Relaxed structures from a DFT study of a neutral As atom on N's site in clean GaN(0001)-2×2 with Ga adatoms

They can include metastable forms and reference structures, such as a clean host or a free molecule. Learned potentials proposed many of the starting structures, and made any amorphous part.

A slab (AsB3F9Ga63H9N59), relaxed in r2SCAN+rVV10 with the first 45 atoms held:
144
Lattice="11.0051 0 0 -5.5026 9.5307 0 0 0 27.5" pbc="T T F"
F 0.544 0.077 6
F 2.546 1.078 6
F 7.915 2.021 6
F 6.047 3.254 6
F 8.049 4.255 6
F 2.412 5.198 6
F 0.545 6.431 6
F 2.546 7.432 6
F -3.091 8.375 6
B 1.834 0 6.457
B 7.337 3.177 6.457
B 1.834 6.354 6.457
H 7.337 0 6.987
H -0.917 1.588 6.987
H 4.586 1.588 6.987
H 1.834 3.177 6.987
H -0.917 4.765 6.987
H 4.585 4.765 6.987
H -3.668 6.354 6.987
H -0.917 7.942 6.987
H 4.585 7.942 6.987
N 1.834 0 7.997
N 7.337 0 7.997
N -0.917 1.588 7.997
N 4.586 1.588 7.997
N 1.834 3.177 7.997
N 7.337 3.177 7.997
N -0.917 4.765 7.997
N 4.585 4.765 7.997
N -3.668 6.354 7.997
N 1.834 6.354 7.997
N -0.917 7.942 7.997
N 4.585 7.942 7.997
Ga 3.668 0 8.635
Ga 9.171 0 8.635
Ga 0.917 1.588 8.635
Ga 6.42 1.588 8.635
Ga -1.834 3.177 8.635
Ga 3.668 3.177 8.635
Ga 0.917 4.765 8.635
Ga 6.42 4.765 8.635
Ga -1.834 6.354 8.635
Ga 3.668 6.354 8.635
Ga -4.585 7.942 8.635
Ga 0.917 7.942 8.635
N 9.175 0.001 10.571
N 0.909 1.594 10.572
N 6.42 1.583 10.581
N -1.823 3.176 10.579
N 3.667 3.18 10.573
N 0.912 4.764 10.579
N 6.418 4.775 10.572
N -1.837 6.351 10.571
N 3.672 6.357 10.579
N 0.916 7.944 10.572
N 6.415 7.933 10.579
N -1.829 9.528 10.581
Ga 1.824 0.002 11.206
Ga -0.914 1.59 11.24
Ga 4.586 1.587 11.226
Ga 1.822 3.175 11.222
Ga 7.34 3.187 11.206
Ga -0.916 4.764 11.237
Ga 4.593 4.775 11.222
Ga 1.833 6.356 11.223
Ga 7.334 6.352 11.24
Ga -0.91 7.935 11.222
Ga 4.586 7.941 11.237
Ga 1.836 9.521 11.222
N 1.813 0.004 13.15
N -0.911 1.588 13.185
N 4.585 1.59 13.175
N 1.815 3.173 13.159
N 7.343 3.197 13.15
N -0.918 4.767 13.179
N 4.599 4.781 13.159
N 7.334 6.348 13.185
N 1.83 6.36 13.176
N -0.904 7.925 13.159
N 4.585 7.944 13.179
N 1.842 9.511 13.159
Ga 9.171 0.001 13.827
Ga 6.459 1.59 13.756
Ga 3.649 3.211 13.761
Ga 9.169 3.177 13.823
Ga 0.918 4.768 13.822
Ga -1.835 6.354 13.827
Ga 3.666 6.354 13.823
Ga -4.585 7.944 13.823
Ga -1.855 9.498 13.756
Ga 0.922 1.587 13.853
Ga 6.418 4.76 13.854
Ga 0.916 7.945 13.853
N 6.473 1.589 15.681
N 3.642 3.223 15.684
N -1.862 9.485 15.681
N 9.168 0.006 15.763
N 0.935 1.588 15.83
N 9.167 3.172 15.76
N 0.924 4.766 15.76
N 6.411 4.75 15.831
N 3.664 6.349 15.76
N -1.838 6.36 15.763
N -4.579 7.943 15.76
N 0.908 7.958 15.831
Ga 4.586 1.588 16.086
Ga 10.067 1.589 16.428
Ga -0.917 4.765 16.406
Ga 1.845 6.336 16.429
Ga -3.658 6.372 16.429
Ga 4.586 7.942 16.406
Ga 7.352 0.04 16.453
Ga 7.352 3.137 16.453
Ga 1.86 3.211 16.453
Ga 4.543 4.76 16.453
Ga -0.959 7.949 16.453
Ga -3.642 9.498 16.453
As 4.586 1.587 18.327
N -0.917 4.765 18.276
N 4.586 7.942 18.276
N 7.419 0.004 18.439
N 10.081 1.589 18.393
N 7.419 3.173 18.439
N 1.796 3.25 18.439
N 4.541 4.835 18.439
N 1.838 6.348 18.393
N -3.665 6.36 18.393
N -0.961 7.873 18.439
N -3.706 9.458 18.439
Ga 0.938 1.589 18.723
Ga 6.409 4.748 18.723
Ga 0.907 7.961 18.723
Ga -1.761 3.202 19.16
Ga 0.859 4.816 19.161
Ga -1.848 6.279 19.159
Ga 3.654 6.429 19.161
Ga 6.362 7.893 19.161
Ga 3.741 9.506 19.159
Ga 6.662 1.589 19.4
Ga 3.547 3.386 19.398
Ga -1.956 9.32 19.402
Ga -0.918 4.765 20.843
Ga 4.585 7.943 20.843
Ga 4.585 1.59 21.007

A slab (AsB3F9Ga63H9N59), relaxed in r2SCAN+rVV10 with the first 45 atoms held:
144
Lattice="11.0051 0 0 -5.5026 9.5307 0 0 0 27.5" pbc="T T F"
F 0.544 0.077 6
F 2.546 1.078 6
F 7.915 2.021 6
F 6.047 3.254 6
F 8.049 4.255 6
F 2.412 5.198 6
F 0.545 6.431 6
F 2.546 7.432 6
F -3.091 8.375 6
B 1.834 0 6.457
B 7.337 3.177 6.457
B 1.834 6.354 6.457
H 7.337 0 6.987
H -0.917 1.588 6.987
H 4.586 1.588 6.987
H 1.834 3.177 6.987
H -0.917 4.765 6.987
H 4.585 4.765 6.987
H -3.668 6.354 6.987
H -0.917 7.942 6.987
H 4.585 7.942 6.987
N 1.834 0 7.997
N 7.337 0 7.997
N -0.917 1.588 7.997
N 4.586 1.588 7.997
N 1.834 3.177 7.997
N 7.337 3.177 7.997
N -0.917 4.765 7.997
N 4.585 4.765 7.997
N -3.668 6.354 7.997
N 1.834 6.354 7.997
N -0.917 7.942 7.997
N 4.585 7.942 7.997
Ga 3.668 0 8.635
Ga 9.171 0 8.635
Ga 0.917 1.588 8.635
Ga 6.42 1.588 8.635
Ga -1.834 3.177 8.635
Ga 3.668 3.177 8.635
Ga 0.917 4.765 8.635
Ga 6.42 4.765 8.635
Ga -1.834 6.354 8.635
Ga 3.668 6.354 8.635
Ga -4.585 7.942 8.635
Ga 0.917 7.942 8.635
N 3.676 0.001 10.577
N 9.17 0 10.571
N 0.915 1.596 10.575
N 6.417 1.584 10.579
N -1.828 3.179 10.577
N 3.667 3.178 10.571
N 0.915 4.759 10.579
N 6.415 4.77 10.577
N -1.834 6.355 10.571
N 3.673 6.35 10.578
N 0.914 7.946 10.577
N 6.417 7.936 10.579
Ga 1.835 0.004 11.209
Ga -0.914 1.592 11.225
Ga 4.585 1.589 11.229
Ga 1.833 3.176 11.236
Ga 7.338 3.179 11.214
Ga -0.914 4.764 11.229
Ga 4.587 4.766 11.233
Ga 7.334 6.35 11.229
Ga 1.833 6.354 11.217
Ga -0.915 7.945 11.23
Ga 4.584 7.937 11.225
Ga 1.83 9.528 11.229
N 1.836 0.007 13.155
N -0.913 1.592 13.164
N 4.584 1.593 13.169
N 1.834 3.175 13.179
N 7.34 3.182 13.163
N -0.914 4.767 13.169
N 4.587 4.762 13.175
N 7.336 6.347 13.17
N 1.831 6.354 13.166
N -0.915 7.946 13.172
N 4.579 7.934 13.164
N 1.83 9.525 13.17
Ga 3.666 0.006 13.813
Ga 9.175 0.002 13.793
Ga 0.917 1.585 13.827
Ga 6.421 1.593 13.803
Ga -1.831 3.18 13.814
Ga 3.668 3.178 13.828
Ga 0.919 4.767 13.823
Ga 6.417 4.76 13.831
Ga 3.661 6.345 13.821
Ga -1.832 6.356 13.807
Ga -4.585 7.948 13.788
Ga 0.916 7.936 13.831
N 9.181 0.003 15.72
N 6.428 1.594 15.738
N -1.834 6.363 15.741
N -4.587 7.953 15.717
N 3.666 0.014 15.756
N 0.911 1.578 15.783
N -1.822 3.183 15.756
N 3.665 3.176 15.767
N 0.918 4.762 15.764
N 6.415 4.757 15.794
N 3.656 6.333 15.767
N 0.913 7.934 15.794
Ga 7.363 0.019 16.36
Ga 4.598 1.599 16.427
Ga 10.068 1.585 16.409
Ga 1.832 3.174 16.432
Ga 7.362 3.152 16.402
Ga -0.913 4.781 16.427
Ga 4.559 4.751 16.447
Ga 1.835 6.324 16.448
Ga -3.666 6.387 16.36
Ga 4.584 7.938 16.368
Ga -0.951 7.952 16.401
Ga -3.662 9.511 16.41
N 4.583 7.937 18.245
N 7.387 0.02 18.302
N 4.687 1.585 18.313
N -0.97 4.852 18.313
N -3.677 6.408 18.303
N 9.981 1.557 18.371
N 7.393 3.16 18.379
N 4.645 4.799 18.424
N 1.834 6.422 18.424
N -0.959 7.983 18.379
N -3.642 9.422 18.371
Ga 6.503 4.785 18.702
Ga 0.893 8.024 18.702
As 1.877 3.252 18.877
Ga 0.742 1.285 18.976
Ga 3.684 0.079 19.095
Ga 6.525 1.553 19.12
Ga -1.774 3.23 19.096
Ga -1.918 6.428 19.119
Ga 3.688 6.387 19.129
Ga 6.38 7.887 19.106
Ga 3.641 9.469 19.103
Ga 4.136 3.174 19.451
Ga 0.681 5.168 19.452
Ga 4.603 7.976 20.785
Ga 4.885 1.342 20.883
Ga -1.281 4.903 20.883

A slab (AsB3F9Ga63H9N59), relaxed in r2SCAN+rVV10 with the first 45 atoms held:
144
Lattice="11.0051 0 0 -5.5026 9.5307 0 0 0 27.5" pbc="T T F"
F 0.544 0.077 6
F 2.546 1.078 6
F 7.915 2.021 6
F 6.047 3.254 6
F 8.049 4.255 6
F 2.412 5.198 6
F 0.545 6.431 6
F 2.546 7.432 6
F -3.091 8.375 6
B 1.834 0 6.457
B 7.337 3.177 6.457
B 1.834 6.354 6.457
H 7.337 0 6.987
H -0.917 1.588 6.987
H 4.586 1.588 6.987
H 1.834 3.177 6.987
H -0.917 4.765 6.987
H 4.585 4.765 6.987
H -3.668 6.354 6.987
H -0.917 7.942 6.987
H 4.585 7.942 6.987
N 1.834 0 7.997
N 7.337 0 7.997
N -0.917 1.588 7.997
N 4.586 1.588 7.997
N 1.834 3.177 7.997
N 7.337 3.177 7.997
N -0.917 4.765 7.997
N 4.585 4.765 7.997
N -3.668 6.354 7.997
N 1.834 6.354 7.997
N -0.917 7.942 7.997
N 4.585 7.942 7.997
Ga 3.668 0 8.635
Ga 9.171 0 8.635
Ga 0.917 1.588 8.635
Ga 6.42 1.588 8.635
Ga -1.834 3.177 8.635
Ga 3.668 3.177 8.635
Ga 0.917 4.765 8.635
Ga 6.42 4.765 8.635
Ga -1.834 6.354 8.635
Ga 3.668 6.354 8.635
Ga -4.585 7.942 8.635
Ga 0.917 7.942 8.635
N 9.171 0.001 10.577
N 0.903 1.581 10.569
N 6.433 1.58 10.573
N -1.83 3.177 10.586
N 3.668 3.178 10.575
N 0.904 4.773 10.572
N 6.433 4.773 10.569
N -1.835 6.354 10.577
N 3.668 6.369 10.572
N 0.915 7.946 10.583
N 6.418 7.938 10.586
N -1.834 9.515 10.573
Ga 1.833 0.003 11.23
Ga 4.602 1.56 11.189
Ga 10.086 1.59 11.243
Ga 1.798 3.175 11.188
Ga 7.334 3.179 11.23
Ga -0.922 4.764 11.242
Ga 4.605 4.796 11.188
Ga -3.668 6.356 11.243
Ga 1.833 6.355 11.231
Ga -0.911 7.938 11.243
Ga 4.589 7.946 11.242
Ga 1.834 9.523 11.243
N 4.609 1.548 13.112
N 1.781 3.173 13.11
N 4.615 4.809 13.11
N 1.838 0.017 13.189
N -0.919 1.591 13.188
N 7.32 3.182 13.189
N -0.926 4.763 13.186
N 1.839 6.346 13.192
N -3.669 6.357 13.188
N -0.905 7.935 13.188
N 4.592 7.949 13.185
N 1.834 9.516 13.188
Ga 3.665 3.183 13.549
Ga 9.171 0.002 13.828
Ga 6.419 1.579 13.833
Ga 9.157 3.175 13.835
Ga 0.913 4.756 13.837
Ga -1.836 6.355 13.828
Ga 3.678 6.353 13.837
Ga -4.577 7.954 13.835
Ga -1.825 9.526 13.833
Ga 0.912 1.599 13.863
Ga 6.413 4.775 13.863
Ga 0.924 7.93 13.863
N 9.174 0.006 15.763
N 6.5 1.529 15.78
N 0.839 1.562 15.841
As 3.671 3.173 15.81
N 9.14 3.172 15.779
N 0.837 4.8 15.785
N 6.482 4.82 15.841
N -1.841 6.354 15.763
N 3.678 6.441 15.785
N 0.931 7.919 15.842
N -4.566 7.967 15.779
N -1.823 9.431 15.78
Ga -0.983 4.774 16.435
Ga 4.611 8.004 16.435
Ga 1.862 -0.001 16.458
Ga 4.737 1.326 16.544
Ga 10.008 1.583 16.454
Ga 7.323 3.152 16.458
Ga 1.862 6.305 16.46
Ga -3.623 6.42 16.454
Ga -0.926 7.877 16.456
Ga 1.895 9.506 16.456
Ga 1.563 3.213 16.595
Ga 4.69 5.018 16.595
N -0.92 4.759 18.313
N 4.593 7.941 18.313
N 7.361 0.004 18.437
N 4.618 1.533 18.395
N 10.045 1.582 18.427
N 7.348 3.14 18.44
N 1.863 6.305 18.446
N -3.641 6.387 18.427
N -0.933 7.924 18.436
N -3.642 9.503 18.44
N 1.787 3.182 18.562
N 4.605 4.808 18.561
Ga 0.891 1.546 18.829
Ga 6.47 4.767 18.829
Ga 0.929 7.922 18.753
Ga 6.429 1.567 19.243
Ga 3.692 3.137 19.189
Ga -1.818 3.194 19.175
Ga -1.821 6.331 19.196
Ga 6.397 7.937 19.175
Ga -1.82 9.512 19.242
Ga 3.682 9.509 19.196
Ga 0.865 4.784 19.255
Ga 3.679 6.408 19.255
Ga 4.598 1.566 20.885
Ga -0.979 4.766 20.863
Ga 4.615 7.996 20.863

A slab (AsB3F9Ga63H9N59), relaxed in r2SCAN+rVV10 with the first 45 atoms held:
144
Lattice="11.0051 0 0 -5.5026 9.5307 0 0 0 27.5" pbc="T T F"
F 0.544 0.077 6
F 2.546 1.078 6
F 7.915 2.021 6
F 6.047 3.254 6
F 8.049 4.255 6
F 2.412 5.198 6
F 0.545 6.431 6
F 2.546 7.432 6
F -3.091 8.375 6
B 1.834 0 6.457
B 7.337 3.177 6.457
B 1.834 6.354 6.457
H 7.337 0 6.987
H -0.917 1.588 6.987
H 4.586 1.588 6.987
H 1.834 3.177 6.987
H -0.917 4.765 6.987
H 4.585 4.765 6.987
H -3.668 6.354 6.987
H -0.917 7.942 6.987
H 4.585 7.942 6.987
N 1.834 0 7.997
N 7.337 0 7.997
N -0.917 1.588 7.997
N 4.586 1.588 7.997
N 1.834 3.177 7.997
N 7.337 3.177 7.997
N -0.917 4.765 7.997
N 4.585 4.765 7.997
N -3.668 6.354 7.997
N 1.834 6.354 7.997
N -0.917 7.942 7.997
N 4.585 7.942 7.997
Ga 3.668 0 8.635
Ga 9.171 0 8.635
Ga 0.917 1.588 8.635
Ga 6.42 1.588 8.635
Ga -1.834 3.177 8.635
Ga 3.668 3.177 8.635
Ga 0.917 4.765 8.635
Ga 6.42 4.765 8.635
Ga -1.834 6.354 8.635
Ga 3.668 6.354 8.635
Ga -4.585 7.942 8.635
Ga 0.917 7.942 8.635
N 0.914 1.594 10.582
N 6.415 1.583 10.586
N -1.837 3.19 10.572
N 3.683 3.179 10.565
N 0.908 4.774 10.572
N 6.416 4.771 10.581
N -1.834 6.353 10.577
N 3.675 6.355 10.586
N 0.914 7.948 10.581
N 6.411 7.922 10.572
N -1.812 9.529 10.572
N 3.659 9.519 10.565
Ga 4.585 1.587 11.246
Ga 10.058 1.59 11.189
Ga 1.848 3.203 11.189
Ga 7.33 3.179 11.226
Ga -0.916 4.763 11.246
Ga 4.591 4.772 11.242
Ga 7.337 6.347 11.242
Ga 1.836 6.361 11.226
Ga -0.911 7.939 11.242
Ga 4.587 7.942 11.246
Ga -3.653 9.505 11.172
Ga 1.826 9.529 11.242
N 10.045 1.587 13.115
N 1.857 3.213 13.115
N -3.647 9.493 13.105
N 4.57 1.589 13.196
N 7.327 3.178 13.177
N -0.91 4.753 13.196
N 4.591 4.772 13.186
N -3.663 6.344 13.186
N 1.838 6.363 13.177
N -0.912 7.933 13.186
N 4.592 7.956 13.195
N 1.826 9.529 13.186
Ga 0.918 1.586 13.553
Ga 9.162 0.011 13.842
Ga 6.411 1.59 13.834
Ga 3.663 3.19 13.842
Ga 9.161 3.165 13.837
Ga 0.932 4.769 13.837
Ga 6.421 4.764 13.847
Ga -1.83 6.346 13.839
Ga 3.671 6.362 13.834
Ga -4.57 7.942 13.838
Ga 0.918 7.941 13.847
Ga -1.841 9.517 13.838
As 0.917 1.588 15.849
N 6.398 1.589 15.777
N 3.731 3.236 15.785
N 9.088 3.201 15.782
N 0.938 4.85 15.782
N 6.42 4.765 15.812
N -1.823 6.335 15.78
N 3.679 6.373 15.777
N 0.917 7.942 15.812
N 6.44 7.858 15.782
N -1.772 9.471 15.782
N 3.585 9.506 15.785
Ga 4.56 1.588 16.441
Ga -0.904 4.743 16.44
Ga 4.598 7.964 16.44
Ga 7.288 0.012 16.451
Ga 7.288 3.164 16.451
Ga 4.599 4.814 16.451
Ga -3.634 6.318 16.451
Ga 1.869 6.389 16.452
Ga -0.903 7.895 16.451
Ga 9.769 1.589 16.595
Ga 1.993 3.454 16.595
Ga -3.509 9.254 16.596
N 4.571 1.588 18.317
N -0.91 4.752 18.317
N 4.593 7.954 18.317
N 7.344 0.021 18.429
N 7.345 3.156 18.429
N 4.564 4.769 18.429
N 1.848 6.336 18.429
N -3.654 6.371 18.429
N -0.939 7.938 18.429
N 10.001 1.588 18.543
N 1.878 3.253 18.544
N -3.624 9.454 18.544
Ga 0.918 1.588 18.64
Ga 6.42 4.765 18.775
Ga 0.917 7.942 18.775
Ga 3.715 0.017 19.241
Ga 6.399 1.588 19.18
Ga -1.843 3.226 19.24
Ga 3.716 3.16 19.239
Ga 0.879 4.797 19.241
Ga -1.823 6.336 19.179
Ga 3.679 6.371 19.18
Ga 6.382 7.91 19.241
Ga 3.66 9.482 19.24
Ga 4.647 1.589 20.868
Ga -0.949 4.819 20.868
Ga 4.554 7.888 20.868

A slab (AsB3F9Ga63H9N59), relaxed in r2SCAN+rVV10 with the first 45 atoms held:
144
Lattice="11.0051 0 0 -5.5026 9.5307 0 0 0 27.5" pbc="T T F"
F 0.544 0.077 6
F 2.546 1.078 6
F 7.915 2.021 6
F 6.047 3.254 6
F 8.049 4.255 6
F 2.412 5.198 6
F 0.545 6.431 6
F 2.546 7.432 6
F -3.091 8.375 6
B 1.834 0 6.457
B 7.337 3.177 6.457
B 1.834 6.354 6.457
H 7.337 0 6.987
H -0.917 1.588 6.987
H 4.586 1.588 6.987
H 1.834 3.177 6.987
H -0.917 4.765 6.987
H 4.585 4.765 6.987
H -3.668 6.354 6.987
H -0.917 7.942 6.987
H 4.585 7.942 6.987
N 1.834 0 7.997
N 7.337 0 7.997
N -0.917 1.588 7.997
N 4.586 1.588 7.997
N 1.834 3.177 7.997
N 7.337 3.177 7.997
N -0.917 4.765 7.997
N 4.585 4.765 7.997
N -3.668 6.354 7.997
N 1.834 6.354 7.997
N -0.917 7.942 7.997
N 4.585 7.942 7.997
Ga 3.668 0 8.635
Ga 9.171 0 8.635
Ga 0.917 1.588 8.635
Ga 6.42 1.588 8.635
Ga -1.834 3.177 8.635
Ga 3.668 3.177 8.635
Ga 0.917 4.765 8.635
Ga 6.42 4.765 8.635
Ga -1.834 6.354 8.635
Ga 3.668 6.354 8.635
Ga -4.585 7.942 8.635
Ga 0.917 7.942 8.635
N 6.462 1.581 10.545
N 3.646 3.215 10.537
N -1.849 9.49 10.545
N 9.179 0.003 10.58
N 0.926 1.593 10.595
N -1.82 3.173 10.588
N 0.914 4.767 10.589
N 6.411 4.76 10.595
N -1.841 6.348 10.58
N 3.669 6.358 10.589
N 6.416 7.927 10.588
N 0.909 7.956 10.595
Ga 4.587 1.587 11.002
Ga 7.347 3.176 11.242
Ga -0.916 4.763 11.241
Ga 1.829 6.363 11.237
Ga 4.587 7.94 11.241
Ga -3.672 9.521 11.242
Ga -0.904 1.589 11.254
Ga 1.828 3.184 11.258
Ga 4.582 4.774 11.258
Ga 7.33 6.343 11.254
Ga -0.92 7.934 11.258
Ga 1.843 9.529 11.258
N -0.888 1.587 13.208
As 4.585 1.59 13.244
N 1.758 3.228 13.211
N 7.42 3.218 13.202
N -0.918 4.766 13.186
N 4.579 4.857 13.211
N 7.324 6.328 13.208
N 1.82 6.378 13.199
N -0.923 7.849 13.211
N 4.585 7.943 13.186
N -3.745 9.479 13.202
N 1.918 9.489 13.211
Ga 0.94 1.586 13.886
Ga -1.774 3.186 13.856
Ga 6.41 4.745 13.886
Ga 0.879 4.815 13.856
Ga -1.856 6.296 13.86
Ga 3.645 6.412 13.856
Ga 6.382 7.895 13.856
Ga 0.907 7.959 13.885
Ga 3.73 9.521 13.86
Ga 6.715 1.59 13.966
Ga 3.521 3.432 13.972
Ga -1.983 9.276 13.966
N 9.182 0.003 15.805
N -1.823 3.173 15.802
N 0.914 4.777 15.802
N -1.843 6.345 15.805
N 3.66 6.362 15.802
N 6.417 7.931 15.802
N 0.926 1.588 15.864
N 6.489 1.588 15.882
N 3.634 3.237 15.886
N 6.416 4.757 15.865
N 0.913 7.949 15.865
N -1.869 9.471 15.882
Ga 4.586 1.588 16.411
Ga 7.376 0.005 16.516
Ga 10.066 1.589 16.477
Ga 1.818 3.213 16.516
Ga 7.376 3.171 16.516
Ga -0.917 4.765 16.464
Ga 4.562 4.797 16.516
Ga 1.846 6.334 16.478
Ga -3.657 6.373 16.477
Ga -0.941 7.911 16.515
Ga 4.586 7.942 16.464
Ga -3.683 9.494 16.516
N 4.586 1.588 18.297
N -0.917 4.765 18.336
N 4.586 7.942 18.335
N 7.359 0.012 18.482
N 10.056 1.588 18.453
N 1.833 3.202 18.483
N 7.359 3.164 18.482
N 4.564 4.779 18.482
N 1.851 6.325 18.453
N -3.652 6.382 18.453
N -0.938 7.929 18.482
N -3.669 9.505 18.482
Ga 0.909 1.588 18.803
Ga 6.425 4.773 18.803
Ga 0.922 7.934 18.802
Ga 3.685 0.028 19.196
Ga 6.387 1.588 19.196
Ga 3.685 3.148 19.193
Ga -1.811 3.199 19.221
Ga 0.887 4.774 19.223
Ga -1.826 6.323 19.22
Ga 3.677 6.384 19.222
Ga 6.389 7.933 19.222
Ga 3.692 9.508 19.221
Ga 4.585 1.589 20.849
Ga -0.918 4.765 20.875
Ga 4.585 7.943 20.876

A slab (AsB3F9Ga63H9N59), relaxed in r2SCAN+rVV10 with the first 45 atoms held:
144
Lattice="11.0051 0 0 -5.5026 9.5307 0 0 0 27.5" pbc="T T F"
F 0.544 0.077 6
F 2.546 1.078 6
F 7.915 2.021 6
F 6.047 3.254 6
F 8.049 4.255 6
F 2.412 5.198 6
F 0.545 6.431 6
F 2.546 7.432 6
F -3.091 8.375 6
B 1.834 0 6.457
B 7.337 3.177 6.457
B 1.834 6.354 6.457
H 7.337 0 6.987
H -0.917 1.588 6.987
H 4.586 1.588 6.987
H 1.834 3.177 6.987
H -0.917 4.765 6.987
H 4.585 4.765 6.987
H -3.668 6.354 6.987
H -0.917 7.942 6.987
H 4.585 7.942 6.987
N 1.834 0 7.997
N 7.337 0 7.997
N -0.917 1.588 7.997
N 4.586 1.588 7.997
N 1.834 3.177 7.997
N 7.337 3.177 7.997
N -0.917 4.765 7.997
N 4.585 4.765 7.997
N -3.668 6.354 7.997
N 1.834 6.354 7.997
N -0.917 7.942 7.997
N 4.585 7.942 7.997
Ga 3.668 0 8.635
Ga 9.171 0 8.635
Ga 0.917 1.588 8.635
Ga 6.42 1.588 8.635
Ga -1.834 3.177 8.635
Ga 3.668 3.177 8.635
Ga 0.917 4.765 8.635
Ga 6.42 4.765 8.635
Ga -1.834 6.354 8.635
Ga 3.668 6.354 8.635
Ga -4.585 7.942 8.635
Ga 0.917 7.942 8.635
N 0.888 1.555 10.541
N 3.711 3.178 10.537
N 0.891 4.798 10.545
N 3.667 0.01 10.599
N 6.424 1.586 10.588
N -1.818 3.176 10.599
N 6.424 4.768 10.585
N 3.668 6.344 10.598
N -1.837 6.363 10.58
N 6.41 7.931 10.588
N 0.906 7.954 10.584
N 3.665 9.523 10.58
Ga 1.83 3.174 11.002
Ga 7.343 3.179 11.238
Ga 1.825 6.366 11.241
Ga 7.333 6.352 11.242
Ga -3.68 9.525 11.244
Ga 1.83 9.529 11.242
Ga 4.596 1.59 11.257
Ga 10.087 1.578 11.26
Ga -0.921 4.775 11.257
Ga 4.599 4.766 11.257
Ga 4.581 7.933 11.254
Ga -0.919 7.952 11.253
N 10.02 1.53 13.213
N 4.67 1.554 13.208
As 1.828 3.164 13.244
N 7.357 3.183 13.199
N -0.992 4.823 13.208
N 4.676 4.803 13.21
N 7.335 6.348 13.188
N 1.82 6.453 13.202
N 4.572 7.923 13.206
N -0.924 7.962 13.207
N -3.686 9.444 13.205
N 1.831 9.526 13.188
Ga 3.654 0.017 13.856
Ga 6.485 1.58 13.856
Ga -1.816 3.175 13.856
Ga 6.483 4.776 13.885
Ga 3.654 6.334 13.859
Ga -1.876 6.405 13.86
Ga 6.401 7.883 13.856
Ga 0.896 8.001 13.884
Ga 3.624 9.484 13.861
Ga 0.77 1.332 14.007
Ga 3.956 3.182 13.966
Ga 0.778 5.018 13.96
N 3.661 0.002 15.803
N 6.44 1.589 15.801
N -1.831 3.173 15.803
N 3.661 6.343 15.806
N -1.845 6.372 15.804
N 6.42 7.93 15.802
N 3.656 9.525 15.805
N 3.728 3.186 15.88
N 0.894 4.822 15.876
N 6.433 4.769 15.862
N 0.913 7.957 15.862
N 0.886 1.536 15.956
Ga 1.851 3.209 16.429
Ga 7.349 0.026 16.491
Ga 4.607 1.569 16.485
Ga 10.021 1.581 16.515
Ga 7.355 3.154 16.48
Ga -0.945 4.775 16.484
Ga 4.577 4.788 16.515
Ga -3.654 6.379 16.491
Ga 1.856 6.358 16.515
Ga -0.947 7.948 16.479
Ga 4.583 7.939 16.459
Ga -3.643 9.47 16.515
N 4.591 1.574 18.349
N -0.933 4.763 18.349
N 4.586 7.943 18.332
N 1.849 3.205 18.42
N 7.35 0.027 18.464
N 10.044 1.589 18.479
N 7.35 3.151 18.455
N 4.565 4.774 18.482
N 1.85 6.341 18.482
N -3.653 6.38 18.464
N -0.947 7.942 18.455
N -3.647 9.493 18.479
Ga 0.916 1.589 18.732
Ga 6.428 4.765 18.795
Ga 0.912 7.949 18.795
Ga 3.685 0.015 19.234
Ga 6.396 1.591 19.224
Ga 3.675 3.149 19.194
Ga -1.831 3.2 19.233
Ga 0.888 4.757 19.197
Ga -1.821 6.336 19.222
Ga 3.684 6.383 19.233
Ga 6.389 7.939 19.224
Ga 3.68 9.503 19.223
Ga 4.581 1.6 20.872
Ga -0.909 4.768 20.872
Ga 4.586 7.945 20.877
